Relaxed structures from a DFT study of an ordered monolayer of the thiol C2H6S (R-SH → RS* + H*, R = ethyl, H* on a surface anion) on bare α-Al2O3(0001)

They can include metastable forms, forms that only their symmetry keeps from distorting, and reference structures, such as a clean host or a free molecule. Many lattices were held, and may come from another functional. Learned potentials proposed many of the starting structures, and made any amorphous part.

A slab (8 Al, 2 C, 6 H, 12 O and 1 S atoms), relaxed in rev-vdW-DF2 with the first 5 atoms held:
29
Lattice="4.4914 -1.5559 0 -0.8983 4.6676 0 0 0 30" pbc="T T F"
Al 0.001 0 1
O 2.917 -0.966 1.137
O 1.299 1.069 1.137
O 3.871 1.453 1.137
Al 0.899 2.593 2.002
Al 2.696 0.52 2.299
O -0.22 1.624 3.307
O 2.3 2.117 3.287
O 0.619 4.044 3.304
Al 3.593 3.107 4.182
Al 0.895 2.601 4.638
O 1.154 0.98 5.488
O 3.851 1.695 5.51
O 2.217 3.572 5.518
Al 2.72 0.488 6.435
Al 0.05 0.081 6.784
O 1.561 -0.362 7.638
O 4.136 0.083 7.574
O 2.466 2.128 7.89
Al 0.784 2.718 8.351
H 2.926 1.77 8.715
S -0.073 2.618 10.394
H 1.329 0.28 10.872
C 0.572 4.004 11.418
H 2.548 -0.816 11.565
H 3.248 2.655 12.601
C -0.165 4.041 12.749
H -0.041 3.097 13.304
H 1.124 0.195 13.373

A slab (8 Al, 2 C, 6 H, 12 O and 1 S atoms), relaxed in rev-vdW-DF2 with the first 5 atoms held:
29
Lattice="4.4914 -1.5559 0 -0.8983 4.6676 0 0 0 30" pbc="T T F"
Al 0.001 0 1
O 2.917 -0.966 1.137
O 1.299 1.069 1.137
O 3.871 1.453 1.137
Al 0.899 2.593 2.002
Al 2.694 0.518 2.299
O -0.217 1.625 3.303
O 2.298 2.11 3.307
O 0.612 4.044 3.287
Al 0.006 0.002 4.183
Al 0.895 2.587 4.638
O 3.068 -1.046 5.488
O 1.1 0.933 5.511
O -0.608 3.246 5.517
Al 2.71 0.556 6.434
Al 3.5 3.115 6.785
O 4.026 -0.023 7.639
O 2.354 1.985 7.575
O 1.416 -0.485 7.891
Al 0.85 2.432 8.352
H 1.494 0.095 8.715
S 1.37 1.717 10.385
H 3.474 0.288 10.839
C -0.137 1.557 11.428
H 4.245 -1.065 11.673
H 0.127 3.47 12.432
C -0.019 2.408 12.685
H 3.556 0.763 13.292
H 0.836 2.09 13.303

A slab (8 Al, 2 C, 6 H, 12 O and 1 S atoms), relaxed in rev-vdW-DF2 with the first 5 atoms held:
29
Lattice="4.4914 -1.5559 0 -0.8983 4.6676 0 0 0 30" pbc="T T F"
Al 0.001 0 1
O 2.917 -0.966 1.137
O 1.299 1.069 1.137
O 3.871 1.453 1.137
Al 0.899 2.593 2.002
Al 2.694 0.518 2.299
O -0.217 1.626 3.305
O 2.298 2.109 3.307
O 0.611 4.044 3.288
Al 0.005 0.002 4.18
Al 0.895 2.588 4.639
O 3.067 -1.048 5.489
O 1.106 0.934 5.51
O -0.61 3.249 5.518
Al 2.71 0.557 6.445
Al 3.505 3.115 6.776
O 4.041 -0.02 7.619
O 2.367 1.992 7.598
O 1.431 -0.475 7.881
Al 0.855 2.439 8.35
H 1.449 0.095 8.714
S 0.774 1.63 10.414
H 3.155 2.023 10.728
C 2.258 2.198 11.337
H 2.16 3.279 11.494
H 2.483 0.384 12.517
C 2.361 1.468 12.667
H 3.237 1.834 13.226
H 1.462 1.632 13.283

A slab (24 Al, 4 C, 12 H, 36 O and 2 S atoms), relaxed in rev-vdW-DF2 with the first 15 atoms held:
78
Lattice="2.6948 7.7793 0 -5.3896 6.2234 0 0 0 30" pbc="T T F"
Al -0.897 4.668 1
Al -5.389 6.224 1
Al -1.796 9.335 1
O -0.621 3.009 1.137
O -2.472 5.258 1.137
O 0.401 5.737 1.137
O -4.091 7.293 1.137
O -1.519 7.677 1.137
O 1.121 8.369 1.137
O -3.37 9.925 1.137
O -0.498 10.404 1.137
O -2.417 12.344 1.137
Al 0.899 2.594 2.002
Al -3.592 4.149 2.002
Al 0.001 7.261 2.002
Al -1.793 2.071 2.3
Al 1.794 5.189 2.3
Al -2.693 6.747 2.3
O -0.227 1.627 3.301
O -2.188 3.687 3.299
O 0.62 4.046 3.287
O -3.882 5.598 3.304
O -1.13 6.28 3.326
O 1.411 6.784 3.313
O -3.1 8.329 3.279
O -0.286 8.732 3.325
O -2 10.95 3.301
Al 0.003 0.025 4.217
Al -0.862 4.651 4.2
Al -1.837 9.308 4.209
Al -3.587 4.155 4.513
Al 0.889 2.593 4.662
Al -0.016 7.278 4.665
O -0.648 3.254 5.499
O 0.22 5.638 5.488
O -4.273 7.189 5.488
O -1.527 7.937 5.5
O 1.327 8.234 5.532
O -3.175 9.83 5.457
O -0.648 10.442 5.619
O -2.363 12.518 5.582
O -2.398 5.095 5.661
Al -1.75 2.036 6.51
Al -3.617 11.333 6.476
Al -2.704 6.84 6.626
Al -0.819 4.757 6.838
Al 0.012 0.123 6.857
Al -1.806 9.349 6.883
Al -3.634 4.226 7.085
O -1.25 6.285 7.63
O -0.239 8.934 7.642
O -2.205 10.947 7.641
O -0.37 1.651 7.653
O -2.046 3.633 7.744
O 0.654 4.248 7.654
O -3.89 5.833 7.684
O -2.963 8.298 7.704
O 1.521 6.749 7.802
Al 0.905 2.645 8.403
Al -0.164 7.382 8.465
H 1.984 6.31 8.556
H -1.896 3.353 8.676
H -2.327 6.259 10.129
H 1.575 4.866 10.525
S 0.546 2.649 10.578
H -1.138 5.067 10.748
S -0.174 7.305 10.656
H -2.605 9.799 10.831
C -1.554 6.078 10.891
C -3.613 10.163 11.087
C -2.14 6.232 12.287
H -2.598 7.224 12.413
H -2.923 5.472 12.451
C -3.727 10.434 12.581
H 0.659 4.585 12.836
H -2.991 11.196 12.885
H -1.368 6.102 13.062
H -3.543 9.52 13.165

A slab (24 Al, 4 C, 12 H, 36 O and 2 S atoms), relaxed in rev-vdW-DF2 with the first 15 atoms held:
78
Lattice="1.7966 12.4468 0 -4.4914 1.5559 0 0 0 30" pbc="T T F"
Al -4.49 1.556 1
Al -0.897 4.668 1
Al -1.796 9.335 1
O -1.574 0.59 1.137
O -3.192 2.625 1.137
O -0.621 3.009 1.137
O -2.472 5.258 1.137
O 0.401 5.737 1.137
O -1.519 7.677 1.137
O 1.121 8.369 1.137
O -0.498 10.404 1.137
O -2.417 12.344 1.137
Al -3.592 4.149 2.002
Al 0.001 7.261 2.002
Al -0.897 11.929 2.002
Al -1.785 2.088 2.304
Al -2.701 6.738 2.304
Al 0.898 9.845 2.295
O -0.236 1.602 3.316
O -2.21 3.674 3.297
O -3.894 5.604 3.3
O -1.12 6.304 3.294
O -3.104 8.335 3.286
O -0.29 8.742 3.315
O -1.988 10.949 3.297
O 0.548 11.449 3.325
O -1.159 13.364 3.31
Al -4.434 1.571 4.223
Al -0.922 4.677 4.207
Al -1.832 9.303 4.206
Al -0.863 11.91 4.512
Al -0.021 7.258 4.647
Al -3.603 4.188 4.677
O -3.166 9.812 5.448
O -3.397 2.522 5.491
O -0.659 3.23 5.495
O -2.286 5.213 5.503
O 0.177 5.652 5.519
O -1.522 7.911 5.515
O -0.626 10.409 5.598
O -2.317 12.502 5.58
O 0.345 12.834 5.665
Al -2.765 6.774 6.499
Al 0.923 9.731 6.48
Al -1.776 2.183 6.65
Al -0.889 4.672 6.82
Al -4.414 1.708 6.872
Al -1.789 9.277 6.886
Al -0.926 11.97 7.086
O -0.225 8.893 7.637
O -2.169 10.881 7.634
O -2.947 1.141 7.679
O -0.362 1.627 7.708
O -2.085 3.658 7.658
O -3.847 5.803 7.653
O -2.969 8.225 7.668
O 0.678 11.372 7.715
O -1.245 6.257 7.813
Al -3.598 4.219 8.409
Al 0.141 7.39 8.475
H -1.78 6.071 8.629
H 0.828 11.044 8.626
H -2.052 2.301 9.966
H -0.023 0.101 10.173
S -3.251 4.34 10.592
S -0.159 7.598 10.628
C -2.67 2.599 10.826
H -0.282 5.169 10.76
H -3.083 7.315 10.928
C -3.826 1.626 11.034
H -1.654 13.041 11.148
C 0.364 5.927 11.23
H -2.007 2.623 11.704
H -4.41 1.883 11.931
C 0.226 5.856 12.743
H 0.538 4.859 13.093
H -0.818 6.022 13.053
H 0.858 6.613 13.232

A slab (24 Al, 4 C, 12 H, 36 O and 2 S atoms), relaxed in rev-vdW-DF2 with the first 15 atoms held:
78
Lattice="2.6948 7.7793 0 -5.3896 6.2234 0 0 0 30" pbc="T T F"
Al -0.897 4.668 1
Al -5.389 6.224 1
Al -1.796 9.335 1
O -0.621 3.009 1.137
O -2.472 5.258 1.137
O 0.401 5.737 1.137
O -4.091 7.293 1.137
O -1.519 7.677 1.137
O 1.121 8.369 1.137
O -3.37 9.925 1.137
O -0.498 10.404 1.137
O -2.417 12.344 1.137
Al 0.899 2.594 2.002
Al -3.592 4.149 2.002
Al 0.001 7.261 2.002
Al -1.799 2.077 2.3
Al 1.798 5.191 2.3
Al -2.692 6.738 2.301
O -0.203 1.615 3.303
O -2.182 3.673 3.311
O 0.61 4.042 3.303
O -3.88 5.621 3.328
O -1.126 6.295 3.301
O 1.391 6.773 3.28
O -3.087 8.354 3.299
O -0.277 8.713 3.286
O -2.029 10.95 3.324
Al -0.896 4.691 4.217
Al 2.651 7.752 4.21
Al -1.76 9.32 4.196
Al -4.485 8.823 4.515
Al -3.61 4.17 4.666
Al -0.012 7.259 4.664
O -2.268 5.124 5.535
O 0.219 5.633 5.487
O -1.547 7.92 5.497
O 1.317 8.273 5.458
O -0.678 10.308 5.48
O -2.427 12.608 5.505
O -0.569 3.186 5.575
O -4.236 7.337 5.632
O -3.294 9.765 5.659
Al -2.646 6.703 6.526
Al 0.876 9.781 6.467
Al 1.785 5.283 6.633
Al -1.72 9.429 6.825
Al -0.884 4.786 6.852
Al 2.68 7.79 6.89
Al 0.867 2.659 7.091
O -0.409 1.611 7.641
O -0.245 8.923 7.632
O -2.145 10.953 7.627
O 0.601 4.268 7.68
O -3.838 5.819 7.654
O -1.26 6.309 7.661
O 1.517 6.74 7.717
O -2.067 3.625 7.796
O -2.93 8.302 7.75
Al -0.003 7.339 8.404
H -1.583 3.194 8.542
Al -1.05 12.04 8.463
H -2.739 8.074 8.692
H 0.989 5.032 10.138
H -5.125 6.213 10.414
H -3.392 6.666 10.493
S -0.425 7.751 10.534
S -0.996 12.022 10.657
H -1.398 5.539 10.845
C -4.171 6.018 10.928
C 0.721 5.239 11.187
C -0.547 6.071 11.293
H 0.575 4.268 11.692
H 1.582 5.738 11.653
H -0.803 6.262 12.347
C -4.307 6.293 12.419
H -4.58 7.348 12.58
H -3.362 6.093 12.947
H -2.396 13.444 12.868

A slab (24 Al, 4 C, 12 H, 36 O and 2 S atoms), relaxed in rev-vdW-DF2 with the first 15 atoms held:
78
Lattice="1.7966 12.4468 0 -4.4914 1.5559 0 0 0 30" pbc="T T F"
Al -4.49 1.556 1
Al -0.897 4.668 1
Al -1.796 9.335 1
O -1.574 0.59 1.137
O -3.192 2.625 1.137
O -0.621 3.009 1.137
O -2.472 5.258 1.137
O 0.401 5.737 1.137
O -1.519 7.677 1.137
O 1.121 8.369 1.137
O -0.498 10.404 1.137
O -2.417 12.344 1.137
Al -3.592 4.149 2.002
Al 0.001 7.261 2.002
Al -0.897 11.929 2.002
Al -1.794 2.078 2.296
Al -2.694 6.743 2.3
Al 0.898 9.852 2.302
O -0.218 1.615 3.296
O -2.194 3.66 3.294
O -3.876 5.6 3.291
O -1.11 6.293 3.299
O -3.092 8.343 3.291
O -0.282 8.719 3.312
O -2.015 10.961 3.305
O 0.504 11.453 3.308
O -1.18 13.38 3.31
Al 0 0.006 4.189
Al -0.892 4.664 4.189
Al -1.806 9.333 4.184
Al -3.586 4.156 4.625
Al -0.007 7.257 4.649
Al -0.894 11.936 4.619
O -1.392 0.503 5.544
O -3.401 2.526 5.517
O -0.606 3.213 5.49
O -2.257 5.137 5.456
O 0.25 5.631 5.504
O -1.556 7.894 5.505
O -3.187 9.799 5.533
O -0.674 10.326 5.518
O -2.408 12.551 5.531
Al -1.812 2.154 6.447
Al -2.673 6.657 6.426
Al 0.886 9.831 6.526
Al -4.455 1.552 6.788
Al -0.846 4.68 6.817
Al -1.795 9.334 6.768
O -2.01 3.575 7.63
O -3.808 5.803 7.639
O -1.274 6.245 7.618
O -0.287 8.898 7.619
O -2.914 1.155 7.689
O -0.316 1.588 7.75
O -2.208 10.849 7.682
O 0.712 11.369 7.714
Al -0.898 11.913 7.838
O -2.957 8.284 7.875
Al -3.409 4.281 8.397
Al -0.137 7.332 8.373
H -0.829 1.481 8.587
H -2.493 7.944 8.69
H 0.869 9.44 9.908
H -1.454 10.446 10.032
H -0.633 4.431 10.375
S -0.624 7.601 10.516
S -3.694 4.016 10.571
C 0.198 9.245 10.756
H -3.462 6.417 10.888
C -0.789 10.389 10.91
C 0.2 4.153 11.038
H -0.252 11.348 11.035
H 0.814 9.144 11.661
H -1.434 10.25 11.79
C -0.259 4.162 12.487
H -1.103 3.471 12.633
H -0.594 5.177 12.758
H 0.558 3.871 13.165

A slab (16 Al, 2 C, 6 H, 24 O and 1 S atoms), relaxed in rev-vdW-DF2 with the first 10 atoms held:
49
Lattice="2.6948 7.7793 0 -4.4914 1.5559 0 0 0 30" pbc="T T F"
Al -4.49 1.556 1
Al -0.897 4.668 1
O -1.574 0.59 1.137
O -3.192 2.625 1.137
O -0.621 3.009 1.137
O -2.472 5.258 1.137
O 0.401 5.737 1.137
O -1.519 7.677 1.137
Al -3.592 4.149 2.002
Al 0.001 7.261 2.002
Al -1.794 2.077 2.298
Al -2.694 6.74 2.3
O -0.218 1.617 3.297
O -2.198 3.665 3.297
O 0.611 4.051 3.3
O -1.108 6.292 3.295
O 1.406 6.782 3.307
O -0.277 8.712 3.309
Al -4.487 1.558 4.188
Al -0.905 4.67 4.196
Al 0.902 2.604 4.635
Al 0.008 7.252 4.615
O -1.39 0.487 5.539
O -3.408 2.517 5.515
O -0.627 3.201 5.486
O -2.27 5.146 5.479
O 0.232 5.646 5.529
O -1.498 7.868 5.53
Al -1.827 2.116 6.444
Al -2.693 6.688 6.519
Al -0.887 4.608 6.807
Al -1.759 9.308 6.788
O -2.041 3.522 7.638
O 0.645 4.203 7.635
O -2.913 1.115 7.678
O -1.307 6.135 7.7
O 1.618 6.675 7.702
O -0.324 1.555 7.761
Al 0.003 7.202 7.791
Al -3.428 4.253 8.408
H -0.865 1.443 8.578
H 1.814 5.358 10.031
H -0.584 4.538 10.194
S 0.77 2.543 10.592
C 0.172 4.26 10.942
C 1.304 5.277 11.004
H 0.911 6.276 11.273
H -2.441 6.552 11.762
H -0.352 4.184 11.907

A slab (16 Al, 2 C, 6 H, 24 O and 1 S atoms), relaxed in rev-vdW-DF2 with the first 10 atoms held:
49
Lattice="2.6948 7.7793 0 -4.4914 1.5559 0 0 0 30" pbc="T T F"
Al -4.49 1.556 1
Al -0.897 4.668 1
O -1.574 0.59 1.137
O -3.192 2.625 1.137
O -0.621 3.009 1.137
O -2.472 5.258 1.137
O 0.401 5.737 1.137
O -1.519 7.677 1.137
Al -3.592 4.149 2.002
Al 0.001 7.261 2.002
Al -1.791 2.083 2.303
Al 1.794 5.179 2.301
O -0.24 1.614 3.324
O -2.213 3.67 3.282
O 0.596 4.071 3.313
O -1.096 6.285 3.297
O 1.436 6.787 3.323
O -0.27 8.704 3.303
Al -4.446 1.563 4.238
Al -0.947 4.646 4.223
Al 0.024 7.256 4.516
Al 0.869 2.613 4.674
O -3.395 2.527 5.487
O -0.642 3.274 5.513
O -2.286 5.175 5.455
O 0.258 5.77 5.612
O -1.433 7.854 5.57
O 1.241 8.192 5.653
Al -2.7 6.64 6.514
Al -1.788 2.193 6.67
Al -4.421 1.738 6.884
Al -0.921 4.662 6.933
Al -0.039 7.322 7.083
O -1.294 6.267 7.645
O -2.957 1.155 7.679
O -0.357 1.668 7.694
O -2.131 3.643 7.691
O 0.636 4.275 7.681
O 1.566 6.742 7.715
Al 0.883 2.699 8.481
H 1.717 6.439 8.636
H -0.61 0.268 10.071
H -2.532 2.148 10.091
S 0.917 2.731 10.677
C -3.204 2.485 10.894
C 0.023 0.077 10.955
H -1.523 8.336 11.005
H -0.586 0.327 11.837
H -2.632 2.409 11.832

A slab (16 Al, 2 C, 6 H, 24 O and 1 S atoms), relaxed in rev-vdW-DF2 with the first 10 atoms held:
49
Lattice="2.6948 7.7793 0 -4.4914 1.5559 0 0 0 30" pbc="T T F"
Al -4.49 1.556 1
Al -0.897 4.668 1
O -1.574 0.59 1.137
O -3.192 2.625 1.137
O -0.621 3.009 1.137
O -2.472 5.258 1.137
O 0.401 5.737 1.137
O -1.519 7.677 1.137
Al -3.592 4.149 2.002
Al 0.001 7.261 2.002
Al -1.791 2.083 2.304
Al 1.794 5.18 2.301
O -0.239 1.613 3.325
O -2.213 3.669 3.282
O 0.595 4.07 3.312
O -1.096 6.285 3.295
O 1.437 6.787 3.323
O -0.27 8.704 3.305
Al -4.446 1.563 4.241
Al -0.947 4.646 4.221
Al 0.024 7.255 4.515
Al 0.868 2.614 4.675
O -3.399 2.53 5.493
O -0.645 3.271 5.514
O -2.284 5.175 5.452
O 0.259 5.765 5.606
O -1.432 7.854 5.569
O 1.238 8.192 5.657
Al -2.695 6.64 6.512
Al -1.794 2.2 6.68
Al -4.426 1.738 6.889
Al -0.912 4.664 6.921
Al -0.034 7.331 7.083
O -1.283 6.267 7.643
O -2.961 1.16 7.682
O -0.368 1.664 7.705
O -2.125 3.659 7.696
O 0.645 4.263 7.669
O 1.567 6.741 7.714
Al 0.872 2.682 8.48
H 1.704 6.438 8.641
H 1.044 5.559 10.044
H -1.523 5.339 10.06
S 0.842 2.734 10.681
H -1.901 7.657 10.831
C 1.746 5.388 10.882
C -2.259 5.497 10.862
H -1.751 5.241 11.804
H 1.172 5.609 11.795
